Relaxed crystal structures

LaBi3O6 (P6/mmm), relaxed in r2SCAN+rVV10:
{"group": "P6/mmm", "cell": {"a": 10.367, "c": 3.639}, "sites": [["La", "2c", "1/3", "2/3", 0], ["Bi", "6k", 0.3278, 0, 0.5], ["O", "6l", 0.1857, 0.3714, 0], ["O", "6m", 0.4288, 0.8576, 0.5]]}

LaBi3O6 (I-42m), relaxed in r2SCAN+rVV10:
{"group": "I-42m", "cell": {"a": 11.291, "c": 11.123}, "sites": [["La", "8g", 0.2509, 0, 0.5], ["Bi", "4d", 0, 0.5, 0.25], ["Bi", "4e", 0, 0, 0.2739], ["Bi", "8f", 0.2763, 0, 0], ["Bi", "8i", 0.2576, 0.2576, 0.2568], ["O", "8i", 0.136, 0.136, 0.3369], ["O", "16j", 0.3379, 0.1389, 0.1319], ["O", "8i", 0.1034, 0.1034, 0.6142], ["O", "16j", 0.6124, 0.1013, 0.1078]]}

LaBi3O6 (P2/c), relaxed in r2SCAN+rVV10:
{"group": "P2/c", "cell": {"a": 11.434, "b": 5.635, "c": 5.657, "beta": 84.28}, "sites": [["La", "2e", 0, 0.2611, 0.25], ["Bi", "2f", 0.5, 0.1683, 0.25], ["Bi", "4g", 0.2255, 0.7628, 0.2184], ["O", "4g", 0.1312, -0.0037, -0.0305], ["O", "4g", 0.133, 0.4905, 0.9654], ["O", "4g", 0.3917, 0.0738, 0.9485]]}

LaBi3O6 (P21), relaxed in r2SCAN+rVV10:
{"group": "P2_1", "cell": {"a": 5.94, "b": 8.226, "c": 7.269, "beta": 110.91}, "sites": [["La", "2a", 0.0368, 0.06, 0.5141], ["Bi", "2a", 0.9488, 0.9692, 0.9655], ["Bi", "2a", 0.5147, 0.1944, 0.1141], ["Bi", "2a", 0.4703, 0.8254, 0.3847], ["O", "2a", 0.7785, 0.2933, 0.4513], ["O", "2a", 0.222, 0.7096, 0.0371], ["O", "2a", 0.2204, 0.0726, 0.8676], ["O", "2a", 0.75, 0.9416, 0.6341], ["O", "2a", 0.2635, 0.0387, 0.2837], ["O", "2a", 0.6994, 0.9747, 0.2206]]}

LaBi3O6 (P1), relaxed in r2SCAN+rVV10:
{"group": "P1", "cell": {"a": 8.272, "b": 8.034, "c": 9.503, "alpha": 76.96, "beta": 90.1, "gamma": 120.85}, "sites": [["Bi", "1a", 0.015, 0.005, 0.01], ["La", "1a", 0.4869, -0.0198, 0.0195], ["La", "1a", -0.0049, 0.4857, 0.0207], ["La", "1a", 0.5205, 0.5002, 0.0222], ["Bi", "1a", 0.107, 0.2162, 0.345], ["Bi", "1a", 0.6017, 0.1991, 0.3427], ["Bi", "1a", 0.1217, 0.7571, 0.3475], ["Bi", "1a", 0.6113, 0.7204, 0.3435], ["Bi", "1a", 0.8952, 0.7879, 0.6961], ["Bi", "1a", 0.3806, 0.775, 0.6949], ["Bi", "1a", 0.8628, 0.2317, 0.693], ["Bi", "1a", 0.3888, 0.2778, 0.693], ["O", "1a", 0.1873, 0.3189, 0.124], ["O", "1a", 0.6345, 0.2705, 0.1148], ["O", "1a", 0.1265, 0.8044, 0.1215], ["O", "1a", 0.6444, 0.8001, 0.1179], ["O", "1a", 0.8774, 0.7317, 0.9243], ["O", "1a", 0.3524, 0.677, 0.9187], ["O", "1a", 0.8218, 0.2001, 0.913], ["O", "1a", 0.3304, 0.1806, 0.9209], ["O", "1a", 0.9164, 0.9211, 0.3214], ["O", "1a", 0.4077, 0.8327, 0.2948], ["O", "1a", 0.5818, 0.4577, 0.3001], ["O", "1a", 0.929, 0.352, 0.2893], ["O", "1a", 0.2776, 0.0563, 0.3641], ["O", "1a", 0.072, 0.1531, 0.7458], ["O", "1a", 0.4811, 0.0672, 0.7248], ["O", "1a", 0.6233, 0.5201, 0.757], ["O", "1a", 0.0692, 0.6374, 0.7411], ["O", "1a", 0.7066, 0.9227, 0.6994]]}

LaBi3O6 (Cm), relaxed in r2SCAN+rVV10:
{"group": "Cm", "cell": {"a": 11.282, "b": 15.87, "c": 9.718, "beta": 125.45}, "sites": [["Bi", "4b", 0.635, 0.1238, 0.25], ["La", "4b", 0.3862, 0.1254, 0.7508], ["La", "4b", 0.5084, 0.2506, 0.4959], ["Bi", "2a", 0.2891, 0, 0.0043], ["Bi", "2a", 0.7344, 0, 0.0009], ["Bi", "4b", 0.146, 0.1381, 0.2721], ["Bi", "4b", 0.8716, 0.1371, 0.7221], ["Bi", "2a", 0.5253, 0, 0.515], ["Bi", "2a", 0.0112, 0, 0.4853], ["Bi", "4b", 0.7516, 0.2571, -0.0017], ["O", "2a", 0.4866, 0, 0.2722], ["O", "2a", 0.2141, 0, 0.73], ["O", "4b", 0.6715, 0.1353, -0.0014], ["O", "4b", 0.3832, 0.1018, 0.4704], ["O", "4b", 0.9728, 0.2348, 0.2012], ["O", "4b", 0.7704, 0.2362, 0.7942], ["O", "4b", 0.9108, 0.1011, 0.5267], ["O", "2a", 0.723, 0, 0.2075], ["O", "2a", 0.5202, 0, 0.79], ["O", "4b", 0.3996, 0.1048, 0.0041], ["O", "4b", 0.9726, 0.2447, 0.717], ["O", "4b", 0.6603, 0.1408, 0.5042], ["O", "4b", 0.1519, 0.1401, 0.4891], ["O", "4b", 0.2513, 0.247, 0.2796]]}

LaBi3O6 (C2/c), relaxed in r2SCAN+rVV10:
{"group": "C2/c", "cell": {"a": 11.562, "b": 10.625, "c": 5.856, "beta": 91.44}, "sites": [["La", "4e", 0, 0.1261, 0.25], ["Bi", "4e", 0, 0.6364, 0.25], ["Bi", "8f", 0.222, 0.1384, 0.7367], ["O", "8f", 0.1038, 0.2495, 0.9626], ["O", "8f", 0.1256, 0.0147, 0.5214], ["O", "8f", 0.1352, 0.2843, 0.5211]]}

LaBi3O6 (P-1), relaxed in r2SCAN+rVV10:
{"group": "P-1", "cell": {"a": 8.959, "b": 7.837, "c": 5.763, "alpha": 89.58, "beta": 89.48, "gamma": 117.84}, "sites": [["La", "2i", 0.3745, 0.5568, 0.7536], ["Bi", "2i", 0.156, 0.22, 0.2593], ["Bi", "2i", 0.4085, 0.072, 0.7403], ["Bi", "2i", 0.8646, 0.3427, 0.757], ["O", "2i", 0.3588, 0.3047, 0.024], ["O", "2i", 0.3615, 0.2893, 0.5033], ["O", "2i", 0.1307, 0.4314, 0.4751], ["O", "2i", 0.1083, 0.4173, 1.0226], ["O", "2i", 0.3736, 0.8011, 1.0256], ["O", "2i", 0.3737, 0.8186, 0.4949]]}

LaBi3O6 (C2), relaxed in r2SCAN+rVV10:
{"group": "C2", "cell": {"a": 15.879, "b": 11.3, "c": 8.989, "beta": 117.44}, "sites": [["La", "4c", 0.3065, 0, 0.7436], ["La", "4c", 0.4391, 0.0042, 0.2503], ["Bi", "2a", 0, 0.2779, 0], ["Bi", "2a", 0, 0.721, 0], ["Bi", "4c", 0.0661, 0.0089, 0.7194], ["Bi", "4c", 0.1971, -0.005, 0.2699], ["Bi", "4c", 0.2569, 0.2608, 0.0057], ["Bi", "4c", 0.1245, 0.263, 0.522], ["Bi", "4c", 0.1312, 0.7326, 0.5148], ["O", "4c", 0.1315, 0.3388, -0.0085], ["O", "4c", 0.0595, 0.3832, 0.2194], ["O", "4c", 0.1076, 0.6124, 0.0046], ["O", "4c", 0.0688, 0.6579, 0.2637], ["O", "4c", 0.276, 0.1246, 0.181], ["O", "4c", 0.2202, 0.8728, 0.4731], ["O", "4c", 0.3129, 0.8966, 0.284], ["O", "4c", 0.2535, 0.1093, 0.474], ["O", "4c", 0.1744, 0.1419, 0.7509], ["O", "4c", 0.1816, 0.8956, 0.7784], ["O", "2b", 0, 0.1247, 0.5], ["O", "2b", 0, 0.8959, 0.5], ["O", "2b", 0, 0.3603, 0.5], ["O", "2b", 0, 0.6131, 0.5]]}

LaBi3O6 (P6/m), relaxed in r2SCAN+rVV10:
{"group": "P6/m", "cell": {"a": 10.596, "c": 3.743}, "sites": [["La", "2c", "1/3", "2/3", 0], ["Bi", "6k", 0.0261, 0.3492, 0.5], ["O", "6j", 0.1558, 0.3909, 0], ["O", "6k", 0.1437, 0.5832, 0.5]]}

LaBi3O6 (Ia-3), relaxed in r2SCAN+rVV10:
{"group": "Ia-3", "cell": {"a": 11.14}, "sites": [["La", "8b", 0.25, 0.25, 0.25], ["Bi", "24d", 0.979, 0, 0.25], ["O", "48e", 0.403, 0.1564, 0.3757]]}

LaBi3O6 (Cmcm), relaxed in r2SCAN+rVV10:
{"group": "Cmcm", "cell": {"a": 11.458, "b": 10.524, "c": 5.818}, "sites": [["La", "4c", 0, 0.1311, 0.25], ["Bi", "4c", 0, 0.635, 0.25], ["Bi", "8g", 0.221, 0.8665, 0.25], ["O", "16h", 0.1208, 0.2676, 0.5242], ["O", "8e", 0.1286, 0, 0]]}

LaBi3O6 (I4/mmm), relaxed in r2SCAN+rVV10:
{"group": "I4/mmm", "cell": {"a": 11.193, "c": 11.145}, "sites": [["La", "8j", 0.2492, 0.5, 0], ["Bi", "4d", 0, 0.5, 0.25], ["Bi", "4e", 0, 0, 0.2711], ["Bi", "8i", 0.2722, 0, 0], ["Bi", "8f", 0.25, 0.25, 0.25], ["O", "16m", 0.1215, 0.1215, 0.3589], ["O", "32o", 0.3601, 0.1205, 0.122]]}

LaBi3O6 (P-1), relaxed in r2SCAN+rVV10:
{"group": "P-1", "cell": {"a": 3.963, "b": 6.826, "c": 13.368, "alpha": 80.27, "beta": 91.32, "gamma": 90.29}, "sites": [["La", "2i", 0.0175, 0.2952, 0.1217], ["Bi", "2i", 0.5192, 0.801, 0.1085], ["Bi", "2i", -0.032, 0.8773, 0.3659], ["Bi", "2i", 0.5455, 0.3765, 0.3693], ["O", "2i", 0.0133, 0.3477, 0.9364], ["O", "2i", 0.4892, 0.8611, 0.9401], ["O", "2i", 0.9692, 0.9446, 0.2128], ["O", "2i", 0.5323, 0.4084, 0.2151], ["O", "2i", 0.0943, 0.198, 0.3748], ["O", "2i", 0.4165, 0.6956, 0.3724]]}

LaBi3O6 (Cmcm), relaxed in r2SCAN+rVV10:
{"group": "Cmcm", "cell": {"a": 10.802, "b": 8.211, "c": 7.494}, "sites": [["La", "4a", 0, 0, 0], ["Bi", "4c", 0, 0.3957, 0.25], ["Bi", "8g", 0.2209, 0.7046, 0.25], ["O", "8g", 0.1413, 0.946, 0.25], ["O", "16h", 0.1268, 0.2695, 0.0709]]}
